Relaxed structures from a DFT study of these cases:
- the reaction Si* + F* + H(Me2amd)(g) → Si(Me2amd)* + HF(g) (Me2amd = N,N'-dimethylacetamidinate) at a top Si atom (originally bonded to 3 O and 1 F) on amorphous SiO2 with 4.1 F per nm²
- a top Si atom (originally bonded to 3 O and 1 F) carrying 1 Me2amd (the surface has 1 F fewer; Me2amd = N,N'-dimethylacetamidinate) on amorphous SiO2 with 4.1 F per nm²

They can include metastable forms and reference structures, such as a clean host or a free molecule. Learned potentials proposed many of the starting structures, and made any amorphous part.

A slab (C4F5H15N2O54Si29), relaxed in r2SCAN+rVV10 with the first 43 atoms held:
109
Lattice="12.0481 0 0 -0.1842 12.0409 0 0 0 30" pbc="T T F"
H 6.495 8.504 6
H 1.397 2.37 6.221
H 5.891 4.253 6.189
H 11.44 11.547 6.235
O 0.269 11.591 6.618
O 0.771 2.226 6.933
O 8.161 3.645 7.092
H 10.633 4.226 7.212
Si 6.606 3.958 7.436
Si 6.571 8.685 7.449
Si 0.771 0.764 7.654
O 7.192 10.182 7.744
H 2.94 4.14 7.884
Si 9.444 3.98 8.027
O 5.941 2.668 8.148
O 7.549 7.546 8.092
O 5.076 8.57 8.086
O 2.237 0.405 8.21
O 6.488 5.182 8.481
O 9.145 0.083 8.704
O 11.695 0.874 8.784
O 9.067 5.368 8.81
O 3.884 10.753 8.875
O 9.703 2.679 8.951
Si 7.654 6.183 8.968
Si 7.948 10.878 9.001
Si 3.326 0.06 9.346
Si 10.2 1.178 9.301
Si 2.994 4.342 9.335
Si 4.285 9.267 9.312
Si 5.335 2.545 9.649
O 8.806 9.659 9.647
O 4.435 1.199 9.654
O 2.707 5.875 9.705
O 2.968 8.441 9.835
O 4.384 3.811 9.963
O 1.833 3.47 10.075
O 6.863 11.426 10.101
O 7.36 6.45 10.524
O 5.329 9.28 10.562
Si 2.962 7.071 10.73
O 2.308 11.819 10.685
O 6.532 2.605 10.753
O 10.29 1.093 10.917
Si 9.243 9.622 11.226
O 11.587 3.319 11.374
O 4.438 6.923 11.384
Si 1.152 3.298 11.521
O 8.94 3.23 11.641
O 9.221 8.065 11.604
O 10.683 10.255 11.588
Si 7.017 11.504 11.71
O 1.745 7.092 11.791
Si 10.341 2.431 11.85
Si 7.985 7.062 11.887
Si 5.257 8.251 11.861
Si 7.552 2.474 11.967
O 7.833 0.886 12.131
O 1.646 1.897 12.141
O 8.094 10.37 12.108
Si 2.111 0.349 12.159
O 1.545 4.551 12.464
O 6.694 7.848 12.485
O 5.61 11.343 12.481
O 11.409 6.092 12.57
O 0.685 11.523 12.732
Si 0.981 6.046 12.778
O 8.686 6.015 12.899
O 4.35 8.856 13.042
Si 11.362 10.71 13.005
O 3.432 0.302 13.102
O 10.462 2.046 13.407
O 7.02 2.945 13.424
Si 10.157 6.077 13.608
H 4.062 5.131 13.745
Si 4.668 11.864 13.706
O 11.705 9.392 13.865
O 10.26 11.553 13.856
O 1.305 6.413 14.289
F 10.236 4.74 14.443
Si 9.969 0.926 14.459
O 5.673 0.978 14.487
H 5.372 6.083 14.459
O 10.268 7.321 14.622
Si 4.179 9.124 14.624
Si 6.993 1.887 14.663
C 4.537 5.414 14.689
O 8.38 1.05 14.792
O 4.378 10.716 14.801
H 4.947 4.51 15.144
Si 11.236 8.517 15.147
O 2.757 8.633 15.146
F 5.348 8.419 15.417
N 3.574 6.067 15.535
Si 1.9 7.282 15.549
F 10.722 1.176 15.815
F 6.798 2.719 15.984
O 0.453 8.023 15.982
F 10.335 9.41 16.083
C 3.293 5.775 16.766
N 2.2 6.507 17.11
H 4.835 4.368 17.244
C 3.957 4.825 17.691
H 3.256 4.042 17.987
C 1.587 6.553 18.416
H 0.72 7.205 18.357
H 4.255 5.35 18.601
H 1.252 5.563 18.738
H 2.269 6.954 19.172

A slab (C4F5H15N2O54Si29), relaxed in r2SCAN+rVV10 with the first 43 atoms held:
109
Lattice="12.0481 0 0 -0.1842 12.0409 0 0 0 30" pbc="T T F"
H 6.495 8.504 6
H 1.397 2.37 6.221
H 5.891 4.253 6.189
H 11.44 11.547 6.235
O 0.269 11.591 6.618
O 0.771 2.226 6.933
O 8.161 3.645 7.092
H 10.633 4.226 7.212
Si 6.606 3.958 7.436
Si 6.571 8.685 7.449
Si 0.771 0.764 7.654
O 7.192 10.182 7.744
H 2.94 4.14 7.884
Si 9.444 3.98 8.027
O 5.941 2.668 8.148
O 7.549 7.546 8.092
O 5.076 8.57 8.086
O 2.237 0.405 8.21
O 6.488 5.182 8.481
O 9.145 0.083 8.704
O 11.695 0.874 8.784
O 9.067 5.368 8.81
O 3.884 10.753 8.875
O 9.703 2.679 8.951
Si 7.654 6.183 8.968
Si 7.948 10.878 9.001
Si 3.326 0.06 9.346
Si 10.2 1.178 9.301
Si 2.994 4.342 9.335
Si 4.285 9.267 9.312
Si 5.335 2.545 9.649
O 8.806 9.659 9.647
O 4.435 1.199 9.654
O 2.707 5.875 9.705
O 2.968 8.441 9.835
O 4.384 3.811 9.963
O 1.833 3.47 10.075
O 6.863 11.426 10.101
O 7.36 6.45 10.524
O 5.329 9.28 10.562
Si 2.962 7.071 10.73
O 2.308 11.819 10.685
O 6.532 2.605 10.753
O 10.289 1.093 10.917
Si 9.243 9.622 11.226
O 11.587 3.318 11.373
O 4.438 6.923 11.383
Si 1.151 3.298 11.521
O 8.939 3.229 11.642
O 9.22 8.065 11.605
O 10.684 10.255 11.587
Si 7.016 11.503 11.711
O 1.744 7.092 11.79
Si 10.341 2.431 11.85
Si 7.984 7.062 11.888
Si 5.256 8.251 11.861
Si 7.551 2.474 11.968
O 7.832 0.886 12.132
O 1.647 1.898 12.141
O 8.094 10.37 12.108
Si 2.111 0.349 12.159
O 1.543 4.552 12.464
O 6.694 7.848 12.485
O 5.61 11.342 12.48
O 11.406 6.09 12.564
O 0.685 11.524 12.731
Si 0.978 6.047 12.775
O 8.684 6.014 12.899
O 4.348 8.855 13.042
Si 11.363 10.711 13.004
O 3.433 0.302 13.103
O 10.462 2.047 13.407
O 7.02 2.944 13.424
Si 10.157 6.078 13.606
H 4.063 5.137 13.732
Si 4.668 11.862 13.707
O 11.708 9.394 13.863
O 10.261 11.553 13.855
O 1.295 6.419 14.287
F 10.239 4.743 14.444
Si 9.97 0.927 14.459
O 5.675 0.976 14.487
H 5.37 6.079 14.466
O 10.268 7.324 14.617
Si 4.178 9.122 14.625
Si 6.994 1.886 14.663
C 4.532 5.41 14.682
O 8.382 1.051 14.793
O 4.377 10.714 14.801
H 4.936 4.501 15.133
Si 11.235 8.519 15.144
O 2.756 8.63 15.15
F 5.347 8.416 15.416
N 3.563 6.057 15.528
Si 1.895 7.281 15.548
F 10.724 1.176 15.814
F 6.797 2.717 15.984
O 0.45 8.028 15.983
F 10.331 9.412 16.077
C 3.272 5.752 16.754
N 2.186 6.492 17.102
H 4.788 4.311 17.212
C 3.919 4.779 17.667
H 3.203 4.006 17.954
C 1.553 6.509 18.4
H 0.723 7.21 18.359
H 4.229 5.286 18.583
H 1.158 5.526 18.67
H 2.242 6.837 19.183

A slab (C4F5H15N2O54Si29), relaxed in r2SCAN+rVV10 with the first 43 atoms held:
109
Lattice="12.0481 0 0 -0.1842 12.0409 0 0 0 30" pbc="T T F"
H 6.495 8.504 6
H 1.397 2.37 6.221
H 5.891 4.253 6.189
H 11.44 11.547 6.235
O 0.269 11.591 6.618
O 0.771 2.226 6.933
O 8.161 3.645 7.092
H 10.633 4.226 7.212
Si 6.606 3.958 7.436
Si 6.571 8.685 7.449
Si 0.771 0.764 7.654
O 7.192 10.182 7.744
H 2.94 4.14 7.884
Si 9.444 3.98 8.027
O 5.941 2.668 8.148
O 7.549 7.546 8.092
O 5.076 8.57 8.086
O 2.237 0.405 8.21
O 6.488 5.182 8.481
O 9.145 0.083 8.704
O 11.695 0.874 8.784
O 9.067 5.368 8.81
O 3.884 10.753 8.875
O 9.703 2.679 8.951
Si 7.654 6.183 8.968
Si 7.948 10.878 9.001
Si 3.326 0.06 9.346
Si 10.2 1.178 9.301
Si 2.994 4.342 9.335
Si 4.285 9.267 9.312
Si 5.335 2.545 9.649
O 8.806 9.659 9.647
O 4.435 1.199 9.654
O 2.707 5.875 9.705
O 2.968 8.441 9.835
O 4.384 3.811 9.963
O 1.833 3.47 10.075
O 6.863 11.426 10.101
O 7.36 6.45 10.524
O 5.329 9.28 10.562
Si 2.962 7.071 10.73
O 2.308 11.819 10.685
O 6.532 2.605 10.753
O 10.289 1.092 10.917
Si 9.243 9.622 11.226
O 11.586 3.318 11.373
O 4.438 6.924 11.385
Si 1.151 3.298 11.521
O 8.939 3.23 11.641
O 9.221 8.065 11.605
O 10.683 10.254 11.591
Si 7.016 11.504 11.71
Si 10.34 2.431 11.85
O 1.745 7.091 11.791
Si 7.985 7.062 11.888
Si 5.257 8.251 11.86
Si 7.551 2.475 11.968
O 7.833 0.886 12.131
O 1.645 1.897 12.141
O 8.093 10.37 12.108
Si 2.11 0.349 12.159
O 1.543 4.551 12.464
O 6.694 7.848 12.486
O 5.61 11.345 12.48
O 11.406 6.09 12.563
O 0.685 11.524 12.732
Si 0.977 6.046 12.775
O 8.685 6.015 12.9
O 4.353 8.857 13.042
Si 11.363 10.71 13.007
O 3.431 0.303 13.102
O 10.461 2.046 13.407
O 7.02 2.946 13.424
Si 10.158 6.078 13.606
Si 4.667 11.865 13.706
H 4.059 5.057 13.77
O 11.71 9.394 13.868
O 10.26 11.553 13.858
O 1.292 6.415 14.288
F 10.241 4.743 14.444
H 5.322 6.13 14.389
Si 9.968 0.927 14.459
O 5.672 0.979 14.487
O 10.271 7.323 14.619
Si 4.179 9.126 14.624
Si 6.992 1.888 14.663
C 4.537 5.427 14.682
O 8.38 1.051 14.792
O 4.376 10.718 14.801
Si 11.242 8.515 15.148
O 2.757 8.632 15.143
H 5.021 4.585 15.181
F 5.346 8.422 15.421
N 3.559 6.067 15.52
Si 1.904 7.277 15.544
F 10.721 1.177 15.815
F 6.795 2.719 15.984
O 0.457 8.018 15.985
F 10.342 9.407 16.087
C 3.309 5.792 16.764
N 2.218 6.52 17.117
H 4.296 3.944 17.151
C 4.04 4.868 17.667
H 4.978 5.332 17.982
C 1.603 6.575 18.422
H 0.769 7.27 18.366
H 3.455 4.634 18.553
H 1.215 5.601 18.729
H 2.3 6.934 19.185

A slab (C4F5H15N2O54Si29), relaxed in r2SCAN+rVV10 with the first 43 atoms held:
109
Lattice="12.0481 0 0 -0.1842 12.0409 0 0 0 30" pbc="T T F"
H 6.495 8.504 6
H 1.397 2.37 6.221
H 5.891 4.253 6.189
H 11.44 11.547 6.235
O 0.269 11.591 6.618
O 0.771 2.226 6.933
O 8.161 3.645 7.092
H 10.633 4.226 7.212
Si 6.606 3.958 7.436
Si 6.571 8.685 7.449
Si 0.771 0.764 7.654
O 7.192 10.182 7.744
H 2.94 4.14 7.884
Si 9.444 3.98 8.027
O 5.941 2.668 8.148
O 7.549 7.546 8.092
O 5.076 8.57 8.086
O 2.237 0.405 8.21
O 6.488 5.182 8.481
O 9.145 0.083 8.704
O 11.695 0.874 8.784
O 9.067 5.368 8.81
O 3.884 10.753 8.875
O 9.703 2.679 8.951
Si 7.654 6.183 8.968
Si 7.948 10.878 9.001
Si 3.326 0.06 9.346
Si 10.2 1.178 9.301
Si 2.994 4.342 9.335
Si 4.285 9.267 9.312
Si 5.335 2.545 9.649
O 8.806 9.659 9.647
O 4.435 1.199 9.654
O 2.707 5.875 9.705
O 2.968 8.441 9.835
O 4.384 3.811 9.963
O 1.833 3.47 10.075
O 6.863 11.426 10.101
O 7.36 6.45 10.524
O 5.329 9.28 10.562
Si 2.962 7.071 10.73
O 2.308 11.819 10.685
O 6.532 2.605 10.753
O 10.302 1.106 10.919
Si 9.243 9.624 11.223
O 11.593 3.341 11.395
O 4.436 6.92 11.385
Si 1.161 3.305 11.529
O 8.937 3.233 11.641
O 9.227 8.068 11.603
O 10.683 10.266 11.57
Si 7.018 11.504 11.711
O 1.717 7.088 11.756
Si 10.343 2.445 11.853
Si 7.992 7.062 11.886
Si 5.255 8.246 11.86
Si 7.55 2.474 11.969
O 7.838 0.885 12.125
O 1.647 1.895 12.142
O 8.095 10.37 12.108
Si 2.113 0.346 12.161
O 1.568 4.546 12.482
O 6.697 7.849 12.482
O 5.613 11.338 12.483
O 0.685 11.519 12.732
Si 1.071 6.054 12.834
O 11.49 6.121 12.793
O 8.718 6.015 12.883
O 4.327 8.847 13.033
Si 11.349 10.727 12.988
O 3.428 0.278 13.112
O 10.458 2.067 13.415
O 7.014 2.938 13.423
Si 10.136 6.099 13.691
Si 4.671 11.851 13.712
O 10.247 11.571 13.832
O 11.66 9.403 13.859
O 1.674 6.459 14.255
Si 9.957 0.937 14.454
O 5.669 0.968 14.492
F 10.146 4.78 14.552
Si 4.197 9.1 14.62
Si 6.982 1.89 14.67
O 10.15 7.384 14.666
O 8.372 1.052 14.788
O 4.397 10.69 14.805
Si 11.144 8.568 15.145
O 2.808 8.599 15.229
F 5.375 8.357 15.362
H 0.183 3.395 15.531
Si 1.804 7.35 15.596
F 10.714 1.161 15.813
O 0.373 8.031 15.949
F 6.796 2.713 15.991
F 10.31 9.5 16.096
C 0.232 3.76 16.561
N 0.884 5.042 16.577
H 11.246 3.871 16.892
N 2.554 6.516 16.894
H 0.705 2.983 17.169
C 2.002 5.258 17.152
H 3.814 8.079 17.465
H 3.789 4.154 17.551
H 4.564 6.493 17.586
C 3.63 7.041 17.727
C 2.812 4.331 18.007
H 2.314 3.377 18.144
H 3.358 7.012 18.784
H 2.993 4.767 18.991
